Relaxed structures from a DFT study of MeNH2 adsorbed on amorphous HfO2 with 6.7 OH per nm²

They can include metastable forms and reference structures, such as a clean host or a free molecule. Learned potentials proposed many of the starting structures, and made any amorphous part.

A slab (CH19Hf28NO63), relaxed in r2SCAN+rVV10 with the first 49 atoms held:
112
Lattice="11.0452 0 0 -0.3012 10.8186 0 0 0 30" pbc="T T F"
H 3.936 6.808 5
O 4.146 7.473 5.655
H 0.503 1.544 6.021
H 2.618 3.776 6.006
O 1.034 0.885 6.479
O 1.971 3.436 6.627
H 6.892 8.544 6.691
O 1.544 9.102 6.869
O 9.528 8.735 7.066
Hf 3.057 7.979 7.209
H 4.377 10.627 7.22
O 2.018 6.307 7.3
O 4.565 9.685 7.311
O 6.901 8.257 7.61
Hf -0.088 9.996 7.559
O 10.165 4.413 7.75
Hf 2.333 1.742 7.914
O 4.261 1.958 7.916
Hf 1.026 4.792 7.981
H 6.879 6.044 7.958
O 9.872 0.572 8.287
O 6.962 5.309 8.578
O 7.571 2.533 8.751
Hf 8.725 8.243 8.782
O 1.72 0.124 8.932
Hf 5.617 9.168 9.042
O 1.548 3.061 9.13
Hf 8.717 4.309 9.109
O 3.958 7.954 9.117
Hf 5.618 2.347 9.356
O 9.403 6.454 9.389
O 10.53 9.066 9.431
O 5.564 0.263 9.567
Hf 8.797 1.012 9.78
O 7.66 9.826 9.836
O 0.983 5.385 9.872
O 5.046 4.194 9.951
O 6.887 7.56 9.973
O 9.74 2.813 10.215
Hf 6.206 5.764 10.69
O 1.466 8.172 10.661
Hf 0.733 10.249 10.7
Hf -0.152 6.857 10.828
Hf 0.517 3.438 10.92
O 7.726 4.499 10.956
O 4.279 2.079 11.061
O 6.846 1.814 11.203
Hf 3.387 7.977 11.179
O 5.192 9.052 11.168
O 9.964 0.161 11.25
O 0.986 1.479 11.339
O 4.176 6.113 11.332
O 2.788 10.162 11.544
Hf 5.186 0.301 11.639
O 10.292 5.04 11.589
Hf 4.03 3.996 11.771
O 9.4 8.091 11.797
Hf 7.373 8.721 11.765
O 2.087 3.886 12.157
O 6.736 6.894 12.477
O 6.681 10.468 12.543
Hf 7.48 3.119 12.609
O 5.781 4.257 12.605
O 0.444 9.896 12.722
O 0.389 6.865 12.919
Hf 10.779 1.056 12.973
O 8.854 1.714 13.246
O -0.079 3.153 13.206
O 3.012 8.106 13.248
O 4.388 0.168 13.505
Hf 10.223 5.151 13.572
Hf 10.148 8.584 13.746
Hf 2.234 10.071 13.741
O 8.287 4.678 13.82
H 5.812 4.848 13.922
O 7.948 8.762 13.863
O 3.199 5.217 14.014
O 1.553 1.229 14.072
O 6.537 1.893 14.105
Hf 1.854 3.315 14.142
Hf 7.946 0.152 14.242
O 3.896 2.874 14.247
Hf 7.417 6.692 14.378
Hf 1.919 6.802 14.377
O 9.658 10.505 14.383
O 9.456 6.825 14.624
O 0.739 5.03 14.819
O 5.894 5.28 14.852
O 0.984 8.612 14.864
Hf 4.896 1.313 15.052
H 10.034 2.718 15.587
O 6.088 10.607 15.642
O 3.077 10.671 15.695
Hf 4.179 4.667 15.773
H 5.952 9.663 15.846
O 6.603 7.633 15.95
N 8.502 1.449 16.214
H 7.806 2.191 16.173
O 2.35 3.562 16.239
O 2.945 6.436 16.177
H 10.586 1.237 16.373
C 9.84 2.029 16.41
H 2.456 10.716 16.427
H 6.021 7.119 16.529
O 5.044 2.776 16.612
H 1.682 4.157 16.601
H 8.246 0.872 17.01
H 3.15 6.886 17
H 9.93 2.578 17.351
O 4.885 5.488 17.496
H 4.942 2.72 17.564
H 5.656 5.118 17.93

A slab (CH19Hf28NO63), relaxed in r2SCAN+rVV10 with the first 49 atoms held:
112
Lattice="11.0452 0 0 -0.3012 10.8186 0 0 0 30" pbc="T T F"
H 3.936 6.808 5
O 4.146 7.473 5.655
H 0.503 1.544 6.021
H 2.618 3.776 6.006
O 1.034 0.885 6.479
O 1.971 3.436 6.627
H 6.892 8.544 6.691
O 1.544 9.102 6.869
O 9.528 8.735 7.066
Hf 3.057 7.979 7.209
H 4.377 10.627 7.22
O 2.018 6.307 7.3
O 4.565 9.685 7.311
O 6.901 8.257 7.61
Hf -0.088 9.996 7.559
O 10.165 4.413 7.75
Hf 2.333 1.742 7.914
O 4.261 1.958 7.916
Hf 1.026 4.792 7.981
H 6.879 6.044 7.958
O 9.872 0.572 8.287
O 6.962 5.309 8.578
O 7.571 2.533 8.751
Hf 8.725 8.243 8.782
O 1.72 0.124 8.932
Hf 5.617 9.168 9.042
O 1.548 3.061 9.13
Hf 8.717 4.309 9.109
O 3.958 7.954 9.117
Hf 5.618 2.347 9.356
O 9.403 6.454 9.389
O 10.53 9.066 9.431
O 5.564 0.263 9.567
Hf 8.797 1.012 9.78
O 7.66 9.826 9.836
O 0.983 5.385 9.872
O 5.046 4.194 9.951
O 6.887 7.56 9.973
O 9.74 2.813 10.215
Hf 6.206 5.764 10.69
O 1.466 8.172 10.661
Hf 0.733 10.249 10.7
Hf -0.152 6.857 10.828
Hf 0.517 3.438 10.92
O 7.726 4.499 10.956
O 4.279 2.079 11.061
O 6.846 1.814 11.203
Hf 3.387 7.977 11.179
O 5.192 9.052 11.168
O 9.964 0.161 11.25
O 0.986 1.478 11.339
O 4.176 6.113 11.332
O 2.789 10.162 11.543
Hf 5.186 0.301 11.639
O 10.291 5.04 11.589
Hf 4.031 3.996 11.773
O 9.4 8.091 11.797
Hf 7.373 8.721 11.765
O 2.088 3.886 12.156
O 6.736 6.895 12.477
O 6.681 10.468 12.542
Hf 7.481 3.119 12.609
O 5.782 4.258 12.605
O 0.444 9.896 12.722
O 0.39 6.866 12.92
Hf 10.779 1.056 12.973
O 8.854 1.714 13.246
O -0.079 3.154 13.205
O 3.012 8.106 13.248
O 4.389 0.167 13.505
Hf 10.223 5.151 13.572
Hf 10.148 8.585 13.746
Hf 2.234 10.07 13.741
O 8.288 4.678 13.82
H 5.814 4.849 13.921
O 7.949 8.763 13.864
O 3.2 5.217 14.013
O 1.553 1.229 14.072
O 6.537 1.893 14.104
Hf 1.855 3.314 14.141
Hf 7.946 0.153 14.242
O 3.896 2.874 14.245
Hf 7.417 6.692 14.378
Hf 1.919 6.801 14.377
O 9.658 10.506 14.384
O 9.457 6.826 14.624
O 0.74 5.03 14.819
O 5.894 5.28 14.851
O 0.984 8.612 14.864
Hf 4.897 1.313 15.051
H 10.015 2.734 15.573
O 6.088 10.607 15.642
O 3.076 10.671 15.695
Hf 4.18 4.666 15.772
H 5.954 9.662 15.845
O 6.602 7.634 15.949
N 8.501 1.45 16.214
H 7.796 2.185 16.178
O 2.352 3.56 16.238
O 2.946 6.435 16.177
H 10.588 1.263 16.364
C 9.833 2.047 16.4
H 2.457 10.712 16.427
H 6.019 7.12 16.527
O 5.046 2.775 16.61
H 1.685 4.153 16.603
H 8.257 0.87 17.01
H 3.153 6.885 16.999
H 9.921 2.601 17.339
O 4.884 5.486 17.496
H 4.936 2.72 17.562
H 5.655 5.115 17.93

A slab (CH19Hf28NO63), relaxed in r2SCAN+rVV10 with the first 49 atoms held:
112
Lattice="11.0452 0 0 -0.3012 10.8186 0 0 0 30" pbc="T T F"
H 3.936 6.808 5
O 4.146 7.473 5.655
H 0.503 1.544 6.021
H 2.618 3.776 6.006
O 1.034 0.885 6.479
O 1.971 3.436 6.627
H 6.892 8.544 6.691
O 1.544 9.102 6.869
O 9.528 8.735 7.066
Hf 3.057 7.979 7.209
H 4.377 10.627 7.22
O 2.018 6.307 7.3
O 4.565 9.685 7.311
O 6.901 8.257 7.61
Hf -0.088 9.996 7.559
O 10.165 4.413 7.75
Hf 2.333 1.742 7.914
O 4.261 1.958 7.916
Hf 1.026 4.792 7.981
H 6.879 6.044 7.958
O 9.872 0.572 8.287
O 6.962 5.309 8.578
O 7.571 2.533 8.751
Hf 8.725 8.243 8.782
O 1.72 0.124 8.932
Hf 5.617 9.168 9.042
O 1.548 3.061 9.13
Hf 8.717 4.309 9.109
O 3.958 7.954 9.117
Hf 5.618 2.347 9.356
O 9.403 6.454 9.389
O 10.53 9.066 9.431
O 5.564 0.263 9.567
Hf 8.797 1.012 9.78
O 7.66 9.826 9.836
O 0.983 5.385 9.872
O 5.046 4.194 9.951
O 6.887 7.56 9.973
O 9.74 2.813 10.215
Hf 6.206 5.764 10.69
O 1.466 8.172 10.661
Hf 0.733 10.249 10.7
Hf -0.152 6.857 10.828
Hf 0.517 3.438 10.92
O 7.726 4.499 10.956
O 4.279 2.079 11.061
O 6.846 1.814 11.203
Hf 3.387 7.977 11.179
O 5.192 9.052 11.168
O 9.966 0.161 11.249
O 0.988 1.479 11.34
O 4.175 6.112 11.334
O 2.788 10.163 11.545
Hf 5.188 0.301 11.643
O 10.289 5.039 11.587
Hf 4.031 3.994 11.769
O 9.401 8.092 11.797
Hf 7.374 8.719 11.764
O 2.089 3.893 12.159
O 6.737 6.892 12.476
O 6.687 10.466 12.537
Hf 7.471 3.117 12.614
O 5.773 4.259 12.619
O 0.444 9.893 12.722
O 0.389 6.862 12.914
Hf 10.778 1.056 12.972
O 8.854 1.719 13.246
O -0.078 3.153 13.204
O 3.013 8.102 13.244
O 4.395 0.155 13.509
Hf 10.219 5.147 13.57
Hf 10.15 8.585 13.746
Hf 2.236 10.072 13.741
O 8.28 4.68 13.825
H 5.786 4.879 13.943
O 7.946 8.758 13.864
O 3.195 5.203 14.043
O 1.551 1.224 14.073
O 6.532 1.877 14.089
Hf 1.853 3.315 14.146
Hf 7.945 0.155 14.239
O 3.883 2.857 14.265
Hf 7.424 6.69 14.376
Hf 1.919 6.795 14.361
O 9.656 10.505 14.382
O 9.46 6.823 14.618
O 0.732 5.032 14.819
O 5.872 5.315 14.869
O 0.984 8.603 14.865
Hf 4.898 1.306 15.064
H 10.035 2.728 15.57
O 6.095 10.602 15.647
O 3.072 10.669 15.699
Hf 4.177 4.645 15.803
H 5.969 9.658 15.854
O 6.654 7.644 15.974
N 8.497 1.466 16.203
H 7.804 2.211 16.152
O 2.333 3.56 16.241
O 2.965 6.469 16.173
H 10.581 1.254 16.373
C 9.835 2.048 16.398
H 2.438 10.762 16.414
O 5.067 2.768 16.578
H 1.661 4.148 16.606
H 6.134 7.089 16.568
H 8.238 0.899 17.004
H 2.984 6.996 16.973
H 9.92 2.606 17.334
H 5.311 2.955 17.488
O 4.891 5.185 17.611
H 4.649 5.879 18.221

A slab (CH19Hf28NO63), relaxed in r2SCAN+rVV10 with the first 49 atoms held:
112
Lattice="11.0452 0 0 -0.3012 10.8186 0 0 0 30" pbc="T T F"
H 3.936 6.808 5
O 4.146 7.473 5.655
H 0.503 1.544 6.021
H 2.618 3.776 6.006
O 1.034 0.885 6.479
O 1.971 3.436 6.627
H 6.892 8.544 6.691
O 1.544 9.102 6.869
O 9.528 8.735 7.066
Hf 3.057 7.979 7.209
H 4.377 10.627 7.22
O 2.018 6.307 7.3
O 4.565 9.685 7.311
O 6.901 8.257 7.61
Hf -0.088 9.996 7.559
O 10.165 4.413 7.75
Hf 2.333 1.742 7.914
O 4.261 1.958 7.916
Hf 1.026 4.792 7.981
H 6.879 6.044 7.958
O 9.872 0.572 8.287
O 6.962 5.309 8.578
O 7.571 2.533 8.751
Hf 8.725 8.243 8.782
O 1.72 0.124 8.932
Hf 5.617 9.168 9.042
O 1.548 3.061 9.13
Hf 8.717 4.309 9.109
O 3.958 7.954 9.117
Hf 5.618 2.347 9.356
O 9.403 6.454 9.389
O 10.53 9.066 9.431
O 5.564 0.263 9.567
Hf 8.797 1.012 9.78
O 7.66 9.826 9.836
O 0.983 5.385 9.872
O 5.046 4.194 9.951
O 6.887 7.56 9.973
O 9.74 2.813 10.215
Hf 6.206 5.764 10.69
O 1.466 8.172 10.661
Hf 0.733 10.249 10.7
Hf -0.152 6.857 10.828
Hf 0.517 3.438 10.92
O 7.726 4.499 10.956
O 4.279 2.079 11.061
O 6.846 1.814 11.203
Hf 3.387 7.977 11.179
O 5.192 9.052 11.168
O 9.963 0.173 11.262
O 0.994 1.488 11.346
O 4.182 6.121 11.344
Hf 5.148 0.295 11.635
O 10.287 5.044 11.599
O 2.792 10.188 11.551
Hf 7.387 8.699 11.741
Hf 4.042 3.968 11.816
O 9.413 8.102 11.796
O 2.077 3.97 12.144
O 6.757 6.891 12.47
O 6.699 10.467 12.476
Hf 7.497 3.141 12.576
O 5.815 4.296 12.6
O 0.452 9.915 12.731
O 0.394 6.874 12.924
Hf 10.787 1.067 12.991
O -0.063 3.16 13.205
O 3.009 8.121 13.246
O 8.863 1.741 13.279
O 4.466 0.093 13.537
Hf 10.24 5.159 13.585
Hf 10.161 8.613 13.755
O 7.941 8.777 13.84
Hf 2.257 10.095 13.765
O 8.304 4.679 13.852
H 5.816 4.899 13.91
O 3.878 2.821 13.955
Hf 7.897 0.144 14.134
O 1.552 1.235 14.08
O 6.559 1.903 14.053
Hf 1.874 3.329 14.111
O 3.226 5.248 14.064
Hf 7.439 6.724 14.385
Hf 1.921 6.818 14.377
O 9.618 10.532 14.397
O 9.477 6.848 14.621
O 0.759 5.027 14.829
O 5.899 5.347 14.834
O 0.993 8.642 14.864
Hf 4.885 1.434 15.008
H 7.919 3.506 15.649
O 3.098 10.792 15.702
O 6.232 10.816 15.71
Hf 4.215 4.8 15.836
O 6.699 7.643 15.993
H 6.101 9.915 16.053
O 2.494 3.51 16.175
O 2.904 6.518 16.207
H 2.772 0.106 16.419
O 5.155 2.972 16.436
H 6.144 3.121 16.642
H 1.799 3.992 16.64
H 6.107 7.16 16.59
N 7.796 3.375 16.653
H 8.28 2.52 16.906
H 3.066 7.012 17.014
H 9.435 4.704 17.096
H 7.818 5.422 17.114
C 8.386 4.52 17.355
O 4.934 5.701 17.496
H 5.544 5.211 18.053
H 8.319 4.368 18.432
